Relaxed structures from a DFT study of one Mo atom on free-standing graphene with a four-atom hole (one C and its three neighbours)

They can include metastable forms and reference structures, such as a clean host or a free molecule. Learned potentials proposed many of the starting structures, and made any amorphous part.

A slab (C68Mo, net moment 2 μB), relaxed in r2SCAN+rVV10:
69
Lattice="14.7285 0 0 -7.3642 12.7552 0 0 0 14" pbc="T T F"
C 7.349 0.019 0.023
C 9.797 0.054 0.037
C 12.225 0.162 0.044
Mo 14.323 0.25 0.046
C 2.342 1.249 0.04
C 4.86 1.392 0.031
C 7.304 1.441 0.033
C 9.721 1.474 0.041
C 12.086 1.541 0.045
C 1.121 1.957 0.046
C 3.605 2.033 0.04
C 6.078 2.136 0.036
C 13.35 2.11 0.044
C 8.507 2.173 0.04
C 10.894 2.229 0.045
C 1.174 3.411 0.046
C -1.28 3.513 0.041
C 3.624 3.481 0.048
C 6.085 3.561 0.045
C 8.526 3.597 0.042
C 10.962 3.623 0.042
C -0.028 4.194 0.041
C 2.405 4.185 0.048
C 4.858 4.248 0.049
C 7.309 4.299 0.045
C 9.75 4.325 0.04
C 12.229 4.268 0.037
C 0.002 5.624 0.034
C 2.446 5.637 0.047
C -2.469 5.68 0.027
C 7.337 5.729 0.045
C 9.782 5.733 0.033
C -3.693 6.405 0.023
C -1.218 6.357 0.023
C 1.233 6.356 0.037
C 3.678 6.396 0.05
C 6.128 6.448 0.049
C 8.567 6.447 0.036
C -3.664 7.817 0.013
C -1.194 7.775 0.013
C 1.26 7.792 0.031
C 3.719 7.842 0.047
C 6.175 7.899 0.048
C 8.602 7.873 0.031
C -4.885 8.544 0.017
C -2.413 8.485 0.005
C 0.037 8.498 0.016
C 2.49 8.533 0.037
C 4.956 8.604 0.048
C 7.42 8.641 0.04
C -2.388 9.898 0.001
C 0.047 9.925 0.013
C -4.842 9.965 0.015
C 2.508 9.966 0.034
C 5.011 10.056 0.046
C 7.467 10.126 0.04
C -3.585 10.589 0.005
C -1.177 10.626 0.005
C 1.264 10.655 0.023
C 3.732 10.706 0.041
C -5.944 10.816 0.029
C 6.244 10.83 0.046
C -3.673 11.99 0.015
C -1.225 12.044 0.012
C 1.224 12.077 0.027
C 3.695 12.131 0.041
C -4.961 12.518 0.029
C -2.464 12.737 0.017
C 4.895 5.693 0.052

A slab (C68Mo), relaxed in r2SCAN+rVV10:
69
Lattice="14.7285 0 0 -7.3642 12.7552 0 0 0 14" pbc="T T F"
C 2.24 0.019 7.007
C 4.812 0.016 7.005
C 7.363 0.013 7.007
C 9.913 0.016 7.012
C 12.484 0.018 7.014
C 2.24 1.431 7.007
C 4.813 1.424 7.004
C 7.363 1.419 7.002
C 9.913 1.424 7.002
C 12.487 1.429 7.004
C 3.549 2.132 7.005
C 6.093 2.109 7
C 8.633 2.109 6.996
C 11.177 2.132 6.998
C -0.989 2.226 7.001
C 0.986 2.226 7.007
C 3.622 3.539 7.005
C 6.112 3.516 6.995
C 8.614 3.516 6.987
C 11.105 3.539 6.987
C -1.17 3.604 6.996
C 1.168 3.605 7.007
C 4.875 4.222 7
C 7.363 4.206 6.987
C 9.851 4.222 6.982
C -2.422 4.279 6.988
C 2.42 4.279 7.008
C -0.001 4.381 7.001
C 4.884 5.631 7.001
C 7.363 5.612 6.985
C 9.841 5.631 6.978
C -2.441 5.699 6.985
C 2.439 5.699 7.009
C -0.001 5.763 7
C 6.121 6.308 6.995
C 8.605 6.308 6.98
C -3.678 6.381 6.981
C -1.238 6.449 6.992
C 1.235 6.449 7.007
C 3.676 6.381 7.009
C 6.123 7.708 7.001
C 8.603 7.708 6.987
C -3.694 7.803 6.987
C 3.692 7.803 7.014
C -1.242 7.858 6.995
C 1.239 7.859 7.009
C 7.363 8.346 6.997
C -2.483 8.548 6.992
C 2.48 8.548 7.016
C 4.93 8.484 7.014
C 9.796 8.484 6.99
C -0.001 8.564 7.004
C 7.363 9.722 7.01
C -4.977 9.916 6.999
C 4.973 9.916 7.021
C -2.508 9.97 6.998
C 0 9.976 7.007
C 2.506 9.971 7.018
C 6.238 10.533 7.022
C 8.487 10.533 7.008
C -3.761 10.66 7
C -1.258 10.671 7.004
C 1.255 10.671 7.014
C 3.758 10.659 7.021
C -3.837 12.092 7.005
C -1.274 12.081 7.006
C 1.271 12.081 7.012
C 3.836 12.092 7.017
Mo 7.362 12.307 7.016

A slab (C68Mo), relaxed in r2SCAN+rVV10:
69
Lattice="14.7285 0 0 -7.3642 12.7552 0 0 0 14" pbc="T T F"
C 12.376 1.229 6.946
C 11.113 2.012 6.949
C 11.094 3.461 6.945
C 9.86 4.227 6.95
C 12.314 4.164 6.948
C 9.823 5.672 6.945
C 11.041 6.375 6.945
C 8.543 7.878 6.945
C 7.298 8.619 6.95
C 9.763 8.583 6.948
C 7.25 10.104 6.946
C 4.921 0.033 7.027
C 2.492 0.142 7.033
Mo 0.394 0.23 6.981
C 7.415 1.42 7.002
C 9.858 1.371 6.965
C 4.997 1.454 7.041
C 13.597 1.937 6.953
C 1.368 2.089 7.033
C 8.64 2.116 6.979
C 6.211 2.152 7.021
C -1.184 3.39 6.96
C 1.27 3.493 7.019
C 8.633 3.54 6.969
C 3.756 3.602 7.042
C 6.192 3.576 7.012
C 0.018 4.173 6.986
C 2.488 4.247 7.028
C 4.968 4.304 7.022
C 7.409 4.279 6.984
C -2.456 5.616 6.951
C -0.012 5.603 6.983
C 2.459 5.659 7.012
C 4.936 5.713 7.003
C 7.381 5.707 6.97
C -1.243 6.336 6.967
C 1.208 6.336 6.997
C 3.682 6.385 7.004
C 6.151 6.426 6.98
C 8.59 6.427 6.95
C -3.729 7.821 6.951
C -1.269 7.771 6.973
C 1.184 7.755 6.993
C 3.654 7.796 6.99
C 6.116 7.852 6.966
C -2.5 8.512 6.966
C -0.047 8.477 6.987
C 2.403 8.464 6.992
C 4.874 8.523 6.975
C -2.518 9.945 6.983
C -0.056 9.904 6.992
C 2.379 9.878 6.986
C 4.832 9.944 6.966
C -5.021 10.035 6.959
C -1.274 10.634 6.996
C 1.167 10.605 6.991
C 3.575 10.569 6.973
C -3.742 10.685 6.985
C 5.935 10.793 6.951
C 8.474 10.809 6.953
C 1.215 12.023 6.989
C 3.664 11.969 6.965
C -3.705 12.11 7.018
C -1.234 12.056 7.01
C 4.949 12.5 6.95
C 2.454 12.716 6.974
C 0.005 12.753 7.002
C 2.632 1.521 7.055
C 3.824 2.208 7.055

A slab (C68Mo), relaxed in r2SCAN+rVV10:
69
Lattice="14.7285 0 0 -7.3642 12.7552 0 0 0 14" pbc="T T F"
C 9.804 0.025 7.011
C 12.233 0.134 7.018
Mo 14.331 0.221 7.003
C 2.349 1.219 6.989
C 4.868 1.363 6.99
C 7.311 1.412 6.995
C 9.729 1.446 7.008
C 12.094 1.513 7.022
C 1.129 1.928 6.994
C 3.612 2.003 6.986
C 6.086 2.107 6.987
C 8.515 2.144 6.997
C 13.358 2.082 7.018
C 10.902 2.201 7.014
C 1.182 3.382 6.996
C -1.272 3.484 7.013
C 3.632 3.452 6.983
C 6.093 3.532 6.98
C 8.534 3.568 6.991
C 10.97 3.594 7.008
C -0.02 4.165 7.005
C 2.413 4.156 6.989
C 4.865 4.219 6.979
C 12.237 4.239 7.011
C 7.317 4.271 6.981
C 9.758 4.296 6.997
C 0.01 5.595 7.007
C 2.454 5.608 6.992
C -2.461 5.651 7.009
C 4.903 5.664 6.979
C 7.345 5.7 6.98
C 9.79 5.705 6.995
C -1.21 6.328 7.011
C 1.241 6.327 7.002
C 3.686 6.367 6.986
C 6.136 6.42 6.978
C 8.575 6.418 6.987
C 11.044 6.377 7.004
C -1.186 7.747 7.012
C -3.657 7.789 7.005
C 1.268 7.763 7.006
C 3.727 7.813 6.992
C 8.61 7.845 6.99
C 6.183 7.871 6.982
C -4.877 8.516 6.999
C -2.405 8.456 7.01
C 0.045 8.469 7.012
C 2.498 8.504 7.002
C 4.964 8.575 6.989
C 7.428 8.613 6.986
C -4.834 9.937 7
C -2.38 9.869 7.009
C 0.055 9.897 7.012
C 2.516 9.937 7.007
C 5.019 10.028 6.995
C 7.476 10.099 6.989
C -3.577 10.56 7.005
C -1.169 10.597 7.01
C 1.272 10.626 7.011
C 3.74 10.678 7.005
C -5.935 10.789 6.993
C 6.251 10.801 6.993
C -3.666 11.961 7
C -1.217 12.015 7.005
C 1.232 12.049 7.009
C 3.703 12.102 7.013
C -4.954 12.487 6.993
C -2.456 12.708 6.999
C -0.008 12.745 7.004
